Relaxed structures from a DFT study of interstitial H near the interface of Al2O3 on 4H-SiC(0001)

They can include metastable forms and reference structures, such as a clean host or a free molecule. Learned potentials proposed many of the starting structures, and made any amorphous part.

A periodic cell (Al100C150H9O162Si150, charge +1), relaxed in HSE06:
571
Lattice="10.6706 11.0892 0 -11.5242 11.0892 0 0.2194 0.2714 24.2736" pbc="T T T"
C -3.358 11.878 0.127
C 7.74 11.878 0.129
C -0.782 3.074 0.226
C -3.793 3.738 0.219
C -4.623 6.647 0.233
C 0.428 8.2 0.214
C -5.522 9.619 0.187
C 5.576 9.62 0.188
C -1.21 14.161 0.224
C -4.222 14.828 0.218
C -7.253 15.521 0.184
C 3.845 15.518 0.183
C -5.05 17.738 0.231
C -0.001 19.288 0.212
C 0.046 0.081 0.293
C -7.679 7.506 0.278
C 3.419 7.509 0.28
C -2.427 8.905 0.254
C -8.52 10.471 0.278
C 2.577 10.471 0.28
C -0.381 11.171 0.293
C -6.361 12.599 0.322
C 4.737 12.598 0.324
C -2.856 19.993 0.255
C 2.205 2.329 0.375
C 1.281 5.228 0.371
C -1.647 5.971 0.432
C 1.778 13.416 0.375
C 0.852 16.312 0.362
C -2.075 17.059 0.431
Si -2.5 2.512 0.797
Si -6.369 6.182 0.773
Si 4.729 6.184 0.774
Si -4.213 8.393 0.796
Si 6.884 8.393 0.797
Si -5.05 11.346 0.81
Si 6.048 11.346 0.812
Si -2.929 13.602 0.797
Si -5.927 14.351 0.85
Si 0.45 1.831 0.886
Si -3.376 5.441 0.91
Si 1.695 7.006 0.873
Si -7.187 9.2 0.906
Si 3.911 9.202 0.909
Si -10.234 9.89 0.889
Si 0.864 9.892 0.89
Si -2.107 10.673 0.86
Si 8.991 10.672 0.861
Si 0.022 12.92 0.887
Si 5.171 14.351 0.851
Si -3.804 16.53 0.909
Si 1.266 18.093 0.867
Si 2.625 4.047 1.007
Si -1.193 7.692 0.993
Si -8.044 12.153 0.99
Si 3.054 12.153 0.991
Si 2.198 15.135 1.004
Si -1.621 18.78 0.993
Si -0.4 4.732 1.058
Si -0.829 15.819 1.054
C -2.505 2.514 2.728
C -6.37 6.217 2.709
C 4.728 6.219 2.711
C -4.198 8.431 2.715
C 6.899 8.431 2.717
C -5.063 11.378 2.728
C 6.034 11.378 2.73
C -2.932 13.603 2.728
C 0.484 1.796 2.78
C -3.372 5.464 2.793
C 1.743 6.961 2.778
C -1.223 7.7 2.846
C -7.216 9.197 2.779
C 3.883 9.198 2.783
C -10.191 9.916 2.779
C 0.907 9.918 2.781
C -2.082 10.66 2.758
C 9.014 10.659 2.758
C -8.06 12.14 2.832
C 3.038 12.14 2.834
C 0.057 12.885 2.781
C -5.929 14.352 2.754
C 5.169 14.351 2.755
C -3.8 16.553 2.793
C 1.315 18.047 2.774
C -1.651 18.787 2.847
C 2.61 4.019 2.852
C -0.386 4.734 2.888
C 2.183 15.107 2.85
C -0.813 15.822 2.886
Si -1.235 1.294 3.394
Si -2.107 4.226 3.433
Si -5.087 4.989 3.389
Si 3.04 5.753 3.418
Si -2.944 7.197 3.407
Si -5.919 7.941 3.357
Si 5.179 7.941 3.361
Si -8.918 8.682 3.41
Si 2.18 8.684 3.414
Si -0.805 9.434 3.419
Si -3.788 10.155 3.377
Si 7.309 10.154 3.38
Si -6.761 10.902 3.413
Si 4.337 10.903 3.417
Si -9.776 11.639 3.419
Si 1.322 11.64 3.422
Si -1.662 12.385 3.395
Si -4.639 13.11 3.366
Si 6.459 13.109 3.367
Si -7.619 13.871 3.436
Si 3.479 13.871 3.437
Si -2.535 15.316 3.433
Si -5.514 16.078 3.39
Si 2.612 16.841 3.416
Si -3.372 18.286 3.409
Si -1.232 20.522 3.419
Si 0.904 3.503 3.462
Si 0.054 6.471 3.462
Si 0.476 14.592 3.462
Si -0.373 17.559 3.461
C -1.23 1.293 5.293
C 0.908 3.502 5.336
C -2.094 4.238 5.318
C 3.04 5.737 5.312
C 0.054 6.466 5.337
C -2.942 7.206 5.298
C -5.924 7.942 5.267
C 5.173 7.943 5.272
C 2.185 8.682 5.308
C -0.802 9.434 5.306
C -3.791 10.156 5.277
C 7.305 10.155 5.282
C -6.776 10.9 5.299
C 4.322 10.901 5.305
C -9.769 11.637 5.307
C 1.329 11.639 5.311
C -1.658 12.385 5.296
C -4.646 13.113 5.274
C 6.452 13.112 5.276
C -7.627 13.861 5.318
C 3.472 13.861 5.32
C 0.481 14.592 5.338
C -2.521 15.328 5.319
C -5.508 16.08 5.288
C 5.59 16.079 5.288
C 2.613 16.825 5.309
C -0.373 17.554 5.337
C -3.371 18.293 5.301
C 1.757 19.768 5.304
C -1.23 20.521 5.307
Si 0.477 1.776 5.935
Si 2.617 4.007 5.936
Si -0.381 4.736 5.942
Si -3.371 5.482 5.917
Si -6.35 6.226 5.92
Si 4.748 6.225 5.924
Si 1.76 6.96 5.946
Si -1.234 7.706 5.926
Si -4.223 8.437 5.913
Si 6.874 8.435 5.919
Si -7.203 9.173 5.918
Si 3.896 9.174 5.923
Si 0.906 9.913 5.932
Si -2.089 10.659 5.916
Si 9.008 10.658 5.918
Si -5.069 11.388 5.909
Si 6.029 11.388 5.915
Si -8.059 12.131 5.923
Si 3.039 12.132 5.927
Si 0.049 12.867 5.939
Si -2.949 13.606 5.924
Si 8.152 13.603 5.922
Si -5.915 14.354 5.917
Si 5.184 14.353 5.917
Si 2.19 15.095 5.937
Si -0.808 15.825 5.945
Si -3.8 16.57 5.922
Si 1.334 18.047 5.944
Si -1.662 18.793 5.927
Si 0.479 21 5.93
C 0.483 1.774 7.818
C 2.616 4.003 7.822
C -0.378 4.736 7.824
C -3.358 5.489 7.797
C 4.75 6.224 7.815
C 1.759 6.952 7.831
C -1.231 7.709 7.804
C -4.227 8.437 7.8
C 6.871 8.435 7.809
C -7.209 9.174 7.814
C 3.89 9.176 7.82
C 0.91 9.906 7.818
C -2.091 10.659 7.802
C 9.007 10.658 7.804
C -5.081 11.384 7.794
C 6.019 11.385 7.804
C -8.06 12.132 7.807
C 3.038 12.134 7.814
C 0.055 12.866 7.825
C -2.953 13.607 7.813
C 8.15 13.603 7.809
C -5.913 14.358 7.805
C 5.19 14.356 7.807
C 2.192 15.09 7.825
C -0.804 15.823 7.829
C -3.788 16.575 7.805
C 4.323 17.314 7.81
C 1.334 18.037 7.829
C -1.659 18.795 7.806
C 0.483 20.991 7.814
Si -0.81 3.002 8.43
Si -1.656 5.989 8.438
Si -4.636 6.71 8.443
Si -2.522 8.931 8.43
Si 8.578 8.931 8.437
Si -8.487 10.413 8.448
Si -0.375 11.132 8.433
Si -3.388 11.878 8.429
Si 7.715 11.877 8.437
Si -6.349 12.629 8.419
Si 4.75 12.628 8.425
Si -9.331 13.365 8.444
Si 1.767 13.367 8.45
Si -1.244 14.091 8.435
Si -4.213 14.866 8.45
Si 6.898 14.868 8.437
Si -7.197 15.585 8.436
Si 3.905 15.587 8.429
Si -2.084 17.075 8.442
Si 0.048 19.265 8.449
Si -0.8 22.22 8.43
Si 1.331 5.225 8.456
Si 3.466 7.45 8.451
Si 0.474 8.181 8.453
Si -5.503 9.662 8.452
Si 5.598 9.661 8.459
Si 2.611 10.414 8.453
Si 0.906 16.312 8.46
Si -5.063 17.796 8.455
Si 3.038 18.54 8.45
C -0.82 2.989 10.31
C -1.637 6.008 10.311
C -4.628 6.703 10.327
C 3.456 7.443 10.348
C -2.53 8.937 10.308
C 8.573 8.937 10.317
C -0.373 11.119 10.319
C -3.415 11.869 10.322
C 7.69 11.871 10.336
C -6.351 12.642 10.291
C 4.748 12.645 10.308
C -1.261 14.076 10.317
C 6.919 14.891 10.345
C -7.198 15.579 10.331
C 3.915 15.579 10.325
C -2.063 17.09 10.315
C -5.054 17.788 10.344
C 0.058 19.249 10.345
C -0.796 22.205 10.312
C 1.329 5.209 10.362
C 0.481 8.172 10.354
C -5.518 9.652 10.358
C 5.586 9.652 10.37
C -8.49 10.426 10.355
C 2.61 10.429 10.361
C -9.326 13.373 10.355
C 1.771 13.375 10.371
C -4.206 14.888 10.365
C 0.911 16.291 10.371
C 3.029 18.533 10.351
Si 0.476 1.762 10.892
Si 2.625 4.007 10.944
Si -0.407 4.73 10.932
Si 4.763 6.218 10.94
Si 3.875 9.162 10.946
Si -2.112 10.656 10.883
Si 9 10.656 10.902
Si 0.039 12.854 10.892
Si -2.984 13.587 10.886
Si 8.14 13.593 10.885
Si -5.907 14.356 10.915
Si 5.226 14.366 10.872
Si 2.219 15.098 10.944
Si -0.831 15.814 10.938
Si 4.344 17.315 10.929
Si 0.479 20.97 10.945
Si -3.306 5.547 11.02
Si 1.751 6.923 10.959
Si -1.245 7.728 10.957
Si -4.229 8.421 10.985
Si 6.878 8.416 10.996
Si -7.225 9.168 10.955
Si 0.906 9.89 10.96
Si -5.13 11.381 10.971
Si 5.976 11.383 10.979
Si -8.037 12.159 10.955
Si 3.057 12.159 10.971
Si -3.73 16.623 11.028
Si 1.328 18.009 10.964
Si -1.666 18.813 10.958
H 0.492 1.715 12.368
H 4.728 6.193 12.431
H 0.055 12.801 12.369
H 4.316 17.281 12.422
O -0.513 4.678 12.516
O -2.061 10.728 12.521
O 9.083 10.739 12.537
O -3.131 13.516 12.545
O -0.929 15.747 12.523
O 2.778 4.028 12.628
O 1.835 6.887 12.624
O -1.371 7.91 12.615
O -4.205 8.276 12.582
O 6.917 8.265 12.595
O 3.741 9.241 12.608
O -7.363 9.26 12.609
O 0.897 9.715 12.615
O -5.365 11.423 12.598
O 5.724 11.437 12.609
O -7.896 12.254 12.633
O 8.033 13.529 12.551
O -5.924 14.289 12.588
O 5.297 14.349 12.554
O 2.432 15.149 12.642
O 1.415 17.958 12.634
O -1.775 18.988 12.613
O 0.453 20.767 12.589
O -3.104 5.709 12.652
O 3.164 12.232 12.667
O -3.484 16.762 12.666
Al -6.863 10.835 13.469
Al 4.224 10.824 13.453
Al -3.027 7.404 13.552
Al 2.062 8.489 13.637
Al -7.512 14.005 13.553
Al 3.827 14.307 13.556
Al -2.215 15.243 13.619
Al -3.391 18.524 13.556
Al -1.708 4.122 13.666
Al -1.057 9.446 13.665
Al -2.036 12.142 13.723
Al 9.165 12.149 13.729
Al 6.548 13.469 13.75
Al 1.579 19.613 13.672
Al -1.352 20.539 13.683
H 1.898 12.601 13.802
Al -4.646 13.472 13.755
Al 2.555 5.425 13.931
Al 2.112 16.591 13.914
O -0.754 2.633 14.134
O -1.267 13.715 14.091
O -0.749 11.099 14.435
O 10.491 11.135 14.399
O -3.323 3.785 14.589
O -2.462 8.887 14.614
O 2.715 10.128 14.595
O -8.391 10.16 14.597
O -3.612 12.13 14.598
O 7.555 12.125 14.59
O -6.391 13.064 14.637
O 4.744 13.195 14.636
O -3.802 14.88 14.579
O -2.823 20.009 14.613
O 3.934 4.41 14.729
O 2.869 7.101 14.717
O 1.433 12.624 14.672
O 3.565 15.645 14.744
O 2.432 18.222 14.731
O 0.463 8.885 14.805
O 0.042 19.875 14.777
Al 0.929 10.763 14.867
Al -10.005 11.073 14.893
O -9.488 12.782 14.893
O 0.859 15.612 14.939
O 1.27 4.562 14.962
Al 0.177 13.911 15
Al 0.714 2.814 15.067
O -1.316 5.245 15.052
O -5.969 10.485 15.139
O -1.74 16.286 15.055
O -3.49 6.804 15.241
O 5.112 10.597 15.154
O -3.867 17.908 15.233
Al -3.119 5.143 15.734
Al -3.571 16.225 15.733
Al -4.435 11.191 15.786
Al 6.714 11.209 15.782
Al 0.148 5.495 15.989
Al -0.272 16.573 15.976
Al -7.292 9.636 16.07
Al 3.803 9.659 16.074
Al -2.98 8.377 16.23
Al -6.793 12.483 16.244
Al 4.372 12.477 16.211
Al -3.366 19.478 16.217
Al -7.08 15.495 16.416
Al 4.041 15.522 16.447
Al 2.835 7.191 16.475
Al 2.409 18.274 16.491
O -0.136 2.413 16.642
O 0.966 6.917 16.594
O -10.523 10.7 16.631
O 0.559 10.718 16.649
O -0.534 13.483 16.596
O 0.546 17.983 16.612
Al -0.057 19.718 16.602
Al 0.351 8.617 16.663
O -6.582 8.024 16.834
O 4.523 8.052 16.811
O -8.802 8.901 16.849
O 2.295 8.914 16.849
O -5.288 15.475 16.763
O 5.822 15.479 16.777
O -3.75 10.018 16.897
O 7.359 10.021 16.889
O -5.133 12.485 16.898
O 6.008 12.503 16.887
O -7.64 11.141 17.027
O 3.449 11.178 17.006
O -7.476 13.881 17.139
O 3.614 13.873 17.085
O -1.418 8.454 17.16
O -1.82 19.554 17.155
O -2.184 5.09 17.323
O 3.256 5.563 17.261
O -2.625 16.166 17.319
O 2.828 16.643 17.273
Al 0.231 0.972 17.586
O 0.368 4.724 17.645
Al -0.205 12.079 17.62
O -0.064 15.789 17.628
O -3.824 7.451 17.715
Al -4.675 14.042 17.706
Al 6.442 14.056 17.719
Al -1.479 14.669 17.736
O -4.24 18.543 17.701
Al -1.04 3.589 17.769
Al -9.188 10.456 17.865
Al 1.916 10.476 17.853
O -2.981 13.728 18.091
O 8.119 13.747 18.115
Al -5.484 7.793 18.217
Al 5.624 7.801 18.197
Al 1.901 5.174 18.428
Al -2.457 6.502 18.366
O -9.679 12.201 18.393
O 1.427 12.21 18.389
Al 1.461 16.262 18.422
Al -2.887 17.58 18.36
O -1.455 11.211 18.545
O 9.646 11.236 18.541
O 0.567 9.064 18.619
Al -8.24 13.207 18.581
Al 2.876 13.209 18.555
O 0.15 20.161 18.627
Al -3.983 10.315 18.685
Al 7.129 10.324 18.684
O -5.562 9.492 18.895
O 5.544 9.5 18.884
Al -1.215 9.095 18.999
Al -1.628 20.167 18.986
O -0.441 2.61 19.232
O 2.39 3.563 19.213
O -0.84 13.647 19.168
O 1.97 14.648 19.196
O 2.694 10.004 19.336
O -1.284 7.257 19.434
O -8.405 10.001 19.353
Al -2.383 12.54 19.4
Al 8.727 12.558 19.41
O -5.361 14.56 19.365
O 5.73 14.563 19.368
O -1.709 18.335 19.423
O -5.747 6.469 19.524
O 5.354 6.478 19.512
O -4.15 11.908 19.541
O 6.95 11.914 19.543
O -6.922 12.284 19.487
O 4.185 12.283 19.468
O -2.926 9.304 19.622
O 8.186 9.306 19.613
O 1.701 6.444 19.686
Al -6.797 10.474 19.686
Al 4.304 10.471 19.684
O 1.264 17.523 19.686
O -2.97 5.528 19.765
Al 1.777 8.431 19.841
O -3.398 16.612 19.761
Al 1.348 19.519 19.847
Al -5.056 16.222 19.948
Al -4.626 5.133 19.956
Al 1.025 2.84 20.127
Al 0.607 13.915 20.104
Al -5.619 13.157 20.468
Al 5.487 13.15 20.464
O -7.727 8.132 20.617
O 3.375 8.145 20.615
Al -1.672 6.3 20.932
Al -2.1 17.386 20.928
O -0.902 9.716 20.951
O -1.324 20.797 20.957
Al -6.68 6.897 21.077
Al 4.421 6.903 21.064
O -10.005 12.461 21.06
O 1.092 12.455 21.054
O 0.679 4.185 21.196
O -1.908 12.27 21.199
O 9.19 12.257 21.208
O 0.241 15.256 21.178
Al 1.504 5.817 21.434
Al -2.587 9.192 21.42
Al 8.512 9.193 21.415
O -6.594 10.328 21.447
O 4.503 10.335 21.445
Al 1.07 16.894 21.428
O 1.36 9.1 21.523
Al -0.377 11.361 21.504
Al 10.725 11.355 21.504
O 0.934 20.184 21.53
O 3.421 5.481 21.609
O 3.989 13.642 21.611
O -7.109 13.653 21.614
O 2.989 16.559 21.61
O -0.074 6.849 21.738
O -2.82 7.405 21.723
O -0.504 17.933 21.734
O -3.249 18.494 21.714
O -4.651 5.152 21.788
O -4.325 13.435 21.792
O 6.777 13.434 21.793
O -5.081 16.244 21.783
O -5.372 7.88 21.862
O 5.723 7.884 21.86
O -1.851 4.701 22.017
O -3.834 10.368 21.973
O 7.262 10.366 21.97
O -2.281 15.785 22.013
Al -8.077 9.331 22.054
Al 3.019 9.334 22.056
Al -8.54 12.534 22.144
Al 2.556 12.53 22.142
Al -3.269 12.04 22.385
Al 7.83 12.036 22.388
Al -3.44 3.963 22.527
Al -0.007 8.525 22.541
Al -5.35 9.6 22.497
Al 5.747 9.602 22.496
Al -3.872 15.054 22.525
Al -0.439 19.614 22.538
Al -4.216 6.789 22.58
Al -7.588 15.162 22.629
Al 3.51 15.154 22.627
Al -4.644 17.881 22.576
Al -0.259 4.219 22.742
Al -0.689 15.294 22.735
O -7.571 8.05 23.139
O 3.524 8.056 23.142
O -1.736 9.149 23.129
O -8.343 10.963 23.052
O 2.753 10.962 23.054
O -2.169 20.233 23.13
O 2.609 2.819 23.195
O 1.225 5.265 23.231
O -11.146 11.431 23.154
O -0.05 11.439 23.154
O 2.182 13.903 23.194
O 0.793 16.341 23.221
H -6.166 12.866 23.503
H 4.931 12.864 23.504
H -1.377 6.289 23.618
H -1.804 17.376 23.617
